Relaxed structures from a DFT study of these cases:
- MoCl5 adsorbed on a full inhibitor layer of butanoic acid (bound by nPrCOOH → C4H7O* + O* + ½ H2; 4.0 per nm²) on bare W(110)
- the reaction [O]* + MoCl5 → Cl* + [O]MoCl4 at a full inhibitor layer of butanoic acid (bound by nPrCOOH → C4H7O* + O* + ½ H2; 4.0 per nm²) on bare W(110)
- MoCl5 adsorbed on a full inhibitor layer of butanoic acid (bound by nPrCOOH → C4H7O* + O* + ½ H2; 4.0 per nm²), less one molecule per cell, on bare W(110)

They can include metastable forms and reference structures, such as a clean host or a free molecule. Learned potentials proposed many of the starting structures, and made any amorphous part.

A slab (C20Cl5H35MoO10W84, net moment 2.2 μB), relaxed in r2SCAN+rVV10 with the first 42 atoms held:
155
Lattice="12.9382 0 0 -5.9863 11.47 0 0 0 25" pbc="T T F"
W 3.862 0.273 6
W 11.586 0.819 6
W 6.373 1.365 6
W 1.159 1.912 6
W 8.883 2.458 6
W 3.669 3.004 6
W -1.545 3.55 6
W 6.179 4.096 6
W 0.965 4.643 6
W 8.69 5.189 6
W 3.476 5.735 6
W -1.738 6.281 6
W 5.986 6.827 6
W 0.772 7.374 6
W 8.497 7.92 6
W 3.283 8.466 6
W -1.931 9.012 6
W 5.793 9.558 6
W 0.579 10.104 6
W -4.635 10.651 6
W 3.09 11.197 6
W 0 0 8.235
W 7.724 0.546 8.235
W 2.51 1.092 8.235
W 10.235 1.639 8.235
W 5.021 2.185 8.235
W -0.193 2.731 8.235
W 7.531 3.277 8.235
W 2.317 3.823 8.235
W 10.042 4.37 8.235
W 4.828 4.916 8.235
W -0.386 5.462 8.235
W 7.338 6.008 8.235
W 2.124 6.554 8.235
W -3.09 7.101 8.235
W 4.635 7.647 8.235
W -0.579 8.193 8.235
W 7.145 8.739 8.235
W 1.931 9.285 8.235
W -3.283 9.832 8.235
W 4.441 10.378 8.235
W -0.772 10.924 8.235
W 6.204 4.096 10.449
W 3.517 5.712 10.44
W 0.789 7.399 10.447
W 3.247 8.473 10.431
W 3.845 0.256 10.522
W 11.584 0.808 10.516
W 6.351 1.362 10.489
W 1.155 1.88 10.479
W 8.881 2.449 10.494
W 3.668 2.99 10.476
W -1.519 3.533 10.462
W 0.984 4.645 10.462
W 8.698 5.175 10.465
W -1.734 6.267 10.476
W 6.004 6.824 10.479
W 8.489 7.901 10.482
W -1.957 9.019 10.484
W 5.794 9.558 10.485
W 0.562 10.086 10.498
W -4.654 10.654 10.49
W 3.06 11.178 10.476
W 10.177 1.578 12.581
W 2.309 3.756 12.621
W -0.329 5.537 12.597
W -3.1 7.125 12.625
W 4.565 7.654 12.592
W 7.602 0.502 12.703
W 5.116 2.225 12.661
W -0.207 2.799 12.679
W 7.583 3.376 12.687
W 10.067 4.327 12.678
W 4.831 4.917 12.667
W 7.235 6.006 12.728
W 2.191 6.534 12.65
W -0.575 8.09 12.715
W 7.118 8.79 12.746
W -3.416 9.727 12.711
W 4.407 10.254 12.686
W -0.856 10.87 12.685
W 0.039 0.057 12.811
W 2.478 1.1 12.803
W 1.905 9.31 12.782
O 4.309 0.811 13.83
O 3.169 5.129 13.813
O 6.767 1.946 13.897
O -1.161 4.227 13.851
O 6.034 10.081 13.906
O 9.307 0.346 14.075
O 9.272 5.706 14.136
C 0.833 6.922 14.237
C -2.17 8.394 14.21
O -1.984 9.817 14.197
C 8.366 4.621 14.272
C 5.466 6.751 14.268
O 6.788 7.33 14.26
O 0.716 8.352 14.335
C 2.713 10.548 14.312
Cl 11.935 1.493 14.648
Cl 2.384 2.628 14.902
H 1.119 5.204 15.442
C 0.683 6.201 15.559
C 5.171 6.212 15.643
H -2.078 6.816 15.617
C -2.288 7.887 15.621
H 9.541 2.586 15.733
C 8.199 4.255 15.72
H 4.158 5.808 15.661
Mo 1.123 0.672 15.816
H 7.311 3.622 15.821
H -0.367 6.034 15.816
H 8.541 7.545 15.763
C 2.592 10.332 15.787
H 5.846 5.382 15.884
H 0.51 10.864 15.936
H 2.415 9.272 15.97
H 10.318 4.108 16.137
H 7.591 0.747 16.158
H -1.492 8.378 16.198
H -3.91 9.162 16.218
C 9.411 3.515 16.297
H 8.023 5.176 16.292
C -3.634 8.114 16.298
H 3.552 10.598 16.252
C 1.456 11.161 16.404
H 2.412 7.087 16.491
H 4.634 8.119 16.489
H 6.327 7.729 16.65
C 1.357 6.913 16.731
C 5.326 7.299 16.711
Cl 3.095 0.02 16.782
Cl 6.805 10.472 16.778
H 0.897 7.896 16.863
Cl 0.46 2.257 17.384
C 9.238 3.199 17.775
C -3.599 7.706 17.761
H 8.346 2.59 17.943
H 1.708 5.12 17.905
H -3.313 6.654 17.874
C 1.377 10.978 17.912
C 1.229 6.097 18.009
C 5.08 6.746 18.106
H 10.101 2.65 18.154
H 4.086 6.303 18.193
H 8.362 7.843 18.228
H 1.22 9.928 18.174
H 6.535 0.082 18.329
H 0.178 5.918 18.251
H -2.879 8.31 18.319
H 9.132 4.112 18.366
H 5.809 5.968 18.351
H 2.299 11.306 18.397
H 1.684 6.613 18.856
H 5.167 7.532 18.858

A slab (C20Cl5H35MoO10W84, net moment 2.1 μB), relaxed in r2SCAN+rVV10 with the first 42 atoms held:
155
Lattice="12.9382 0 0 -5.9863 11.47 0 0 0 25" pbc="T T F"
W 3.862 0.273 6
W 11.586 0.819 6
W 6.373 1.365 6
W 1.159 1.912 6
W 8.883 2.458 6
W 3.669 3.004 6
W -1.545 3.55 6
W 6.179 4.096 6
W 0.965 4.643 6
W 8.69 5.189 6
W 3.476 5.735 6
W -1.738 6.281 6
W 5.986 6.827 6
W 0.772 7.374 6
W 8.497 7.92 6
W 3.283 8.466 6
W -1.931 9.012 6
W 5.793 9.558 6
W 0.579 10.104 6
W -4.635 10.651 6
W 3.09 11.197 6
W 0 0 8.235
W 7.724 0.546 8.235
W 2.51 1.092 8.235
W 10.235 1.639 8.235
W 5.021 2.185 8.235
W -0.193 2.731 8.235
W 7.531 3.277 8.235
W 2.317 3.823 8.235
W 10.042 4.37 8.235
W 4.828 4.916 8.235
W -0.386 5.462 8.235
W 7.338 6.008 8.235
W 2.124 6.554 8.235
W -3.09 7.101 8.235
W 4.635 7.647 8.235
W -0.579 8.193 8.235
W 7.145 8.739 8.235
W 1.931 9.285 8.235
W -3.283 9.832 8.235
W 4.441 10.378 8.235
W -0.772 10.924 8.235
W -1.527 3.546 10.444
W 3.507 5.702 10.447
W 3.234 8.468 10.435
W 3.856 0.264 10.511
W 11.585 0.819 10.482
W 6.351 1.371 10.485
W 1.153 1.901 10.453
W 8.88 2.451 10.481
W 3.682 2.996 10.492
W 6.198 4.096 10.481
W 0.987 4.638 10.484
W 8.694 5.181 10.467
W -1.734 6.272 10.475
W 5.995 6.81 10.482
W 0.779 7.397 10.454
W 8.482 7.901 10.489
W -1.951 9.022 10.5
W 5.792 9.547 10.47
W 0.57 10.09 10.501
W -4.662 10.647 10.485
W 3.067 11.178 10.467
W 10.242 1.605 12.562
W -0.344 5.512 12.575
W -3.06 7.128 12.64
W 4.556 7.655 12.578
W -0.837 10.866 12.641
W 0.009 0.019 12.659
W 7.63 0.51 12.682
W 2.539 1.096 12.705
W -0.212 2.701 12.714
W 7.585 3.349 12.667
W 2.283 3.773 12.66
W 10.084 4.295 12.669
W 4.815 4.941 12.734
W 2.144 6.548 12.703
W -0.527 8.101 12.735
W 7.086 8.745 12.728
W -3.477 9.714 12.73
W 4.444 10.268 12.684
W 5.075 2.261 12.762
W 7.264 6.006 12.751
W 1.929 9.341 12.787
O 4.296 0.77 13.896
O 6.826 1.892 13.878
O -1.205 4.188 13.852
O 3.118 5.155 13.854
O 6.063 10.153 13.904
O 9.43 0.405 14.032
O 9.181 5.722 14.092
O -1.746 9.621 14.071
C -2.291 8.323 14.233
C 8.383 4.554 14.259
C 5.471 6.88 14.307
O 6.833 7.342 14.288
C 2.783 10.634 14.296
C 0.986 7.107 14.356
O 0.73 8.484 14.378
Cl -4.356 11.288 14.76
Cl 1.165 3.077 14.851
Cl 4.868 3.366 15.314
Mo 3.19 1.657 15.501
C 8.297 4.199 15.715
H 1.246 5.462 15.652
C 0.731 6.423 15.673
C 5.124 6.52 15.721
H -2.402 6.847 15.73
C -2.381 7.939 15.683
H 9.998 2.88 15.771
H 7.563 3.4 15.838
H 4.137 6.056 15.759
H -0.333 6.191 15.801
C 2.703 10.464 15.778
H 8.441 8.295 15.869
H 6.943 0.227 16.021
H 2.229 9.507 15.995
H 10.391 4.543 16.143
H 5.842 5.787 16.107
H -1.46 8.28 16.171
H 3.731 10.423 16.163
H 8.457 1.069 16.294
C 9.64 3.765 16.312
H 7.923 5.077 16.26
H 4.376 8.446 16.29
C 7.932 0.127 16.473
H 6.108 8.284 16.495
C -3.591 8.475 16.455
C 5.157 7.759 16.623
H -3.483 9.552 16.587
Cl 4.465 0.124 16.72
H 2.277 7.44 16.769
C 1.213 7.215 16.889
H 0.692 8.176 16.939
Cl 2.344 2.425 17.558
H 9.111 6.722 17.711
C 9.524 3.462 17.799
C -3.705 7.804 17.816
H 8.776 2.689 17.987
C 1.804 11.341 17.965
H 1.513 5.467 18.14
C 4.956 7.384 18.085
H 10.476 3.116 18.202
C 0.987 6.424 18.171
H 4.027 6.827 18.23
H 1.27 10.406 18.151
H -0.076 6.211 18.312
H 7.221 0.669 18.444
H 9.225 4.351 18.359
H 5.774 6.751 18.44
H -2.81 7.982 18.418
H 8.377 8.187 18.373
H 2.78 11.275 18.453
H 4.92 8.271 18.72
H 1.335 6.978 19.044

A slab (C20Cl5H35MoO10W84, net moment 1.9 μB), relaxed in r2SCAN+rVV10 with the first 42 atoms held:
155
Lattice="12.9382 0 0 -5.9863 11.47 0 0 0 25" pbc="T T F"
W 3.862 0.273 6
W 11.586 0.819 6
W 6.373 1.365 6
W 1.159 1.912 6
W 8.883 2.458 6
W 3.669 3.004 6
W -1.545 3.55 6
W 6.179 4.096 6
W 0.965 4.643 6
W 8.69 5.189 6
W 3.476 5.735 6
W -1.738 6.281 6
W 5.986 6.827 6
W 0.772 7.374 6
W 8.497 7.92 6
W 3.283 8.466 6
W -1.931 9.012 6
W 5.793 9.558 6
W 0.579 10.104 6
W -4.635 10.651 6
W 3.09 11.197 6
W 0 0 8.235
W 7.724 0.546 8.235
W 2.51 1.092 8.235
W 10.235 1.639 8.235
W 5.021 2.185 8.235
W -0.193 2.731 8.235
W 7.531 3.277 8.235
W 2.317 3.823 8.235
W 10.042 4.37 8.235
W 4.828 4.916 8.235
W -0.386 5.462 8.235
W 7.338 6.008 8.235
W 2.124 6.554 8.235
W -3.09 7.101 8.235
W 4.635 7.647 8.235
W -0.579 8.193 8.235
W 7.145 8.739 8.235
W 1.931 9.285 8.235
W -3.283 9.832 8.235
W 4.441 10.378 8.235
W -0.772 10.924 8.235
W -1.528 3.545 10.442
W 3.505 5.701 10.449
W 0.787 7.4 10.446
W 3.242 8.468 10.43
W 3.857 0.267 10.521
W 11.584 0.818 10.483
W 6.353 1.368 10.485
W 1.152 1.904 10.457
W 8.88 2.449 10.477
W 3.683 2.994 10.497
W 6.196 4.1 10.485
W 0.987 4.639 10.482
W 8.69 5.177 10.457
W -1.733 6.273 10.471
W 5.993 6.808 10.486
W 8.481 7.898 10.483
W -1.953 9.027 10.494
W 5.796 9.551 10.469
W 0.567 10.092 10.505
W -4.661 10.65 10.484
W 3.068 11.177 10.466
W 10.232 1.609 12.564
W -0.352 5.523 12.574
W -3.071 7.134 12.614
W 4.571 7.647 12.581
W 0.021 0.025 12.671
W 7.62 0.504 12.68
W 2.51 1.094 12.71
W -0.231 2.703 12.7
W 7.59 3.341 12.663
W 2.278 3.771 12.677
W 10.069 4.312 12.656
W 2.156 6.556 12.695
W -0.536 8.084 12.716
W 7.115 8.752 12.732
W -3.414 9.692 12.711
W 4.46 10.264 12.683
W -0.851 10.878 12.683
W 5.074 2.25 12.75
W 4.819 4.939 12.764
W 7.278 6.007 12.754
W 1.922 9.34 12.766
O -1.226 4.202 13.835
O 4.258 0.813 13.916
O 6.826 1.885 13.877
O 3.097 5.174 13.861
O 6.076 10.155 13.907
O 9.411 0.424 14.03
O 9.172 5.729 14.083
C -2.163 8.392 14.21
O -1.918 9.799 14.167
C 8.378 4.557 14.256
C 5.485 6.92 14.326
C 0.972 7.152 14.333
O 6.852 7.344 14.294
C 2.826 10.618 14.273
O 0.724 8.532 14.359
Cl 1.102 3.181 14.831
Cl 1.521 0.041 14.875
Cl 4.934 3.483 15.171
Mo 3.145 1.854 15.433
H -2.362 6.846 15.647
C -2.321 7.938 15.634
H 9.99 2.858 15.71
C 8.304 4.195 15.71
H 1.321 5.545 15.667
C 0.751 6.474 15.665
C 5.129 6.582 15.743
H 7.559 3.406 15.834
H -0.299 6.183 15.787
H 4.117 6.173 15.785
H 8.507 8.325 15.784
C 2.761 10.41 15.75
H 2.504 9.37 15.946
H 0.76 11.128 16.032
H 10.403 4.504 16.143
H 5.805 5.807 16.127
H 7.969 0.901 16.19
H -1.407 8.238 16.164
H 3.767 10.588 16.153
C 9.646 3.727 16.286
H 7.95 5.073 16.268
H 4.539 8.57 16.297
C -3.531 8.497 16.382
C 1.755 11.33 16.439
H 6.242 8.253 16.537
H -3.411 9.576 16.497
C 5.246 7.816 16.645
Cl 4.353 0.381 16.778
H 2.249 7.514 16.801
C 1.176 7.308 16.873
H 0.669 8.277 16.857
Cl 2.455 2.87 17.456
H 9.137 6.762 17.658
C -3.677 7.846 17.75
C 9.531 3.364 17.759
H 8.785 2.58 17.914
C 1.754 11.138 17.947
H 10.486 3.006 18.147
C 4.985 7.463 18.103
H 1.387 5.608 18.203
C 0.876 6.573 18.172
H 4.008 6.992 18.233
H 1.517 10.104 18.212
H -0.196 6.385 18.271
H 8.395 8.239 18.285
H 6.994 0.309 18.418
H 9.23 4.228 18.355
H -2.795 8.027 18.369
H 2.731 11.374 18.377
H 5.736 6.761 18.475
H 5.017 8.352 18.735
H 1.194 7.156 19.038
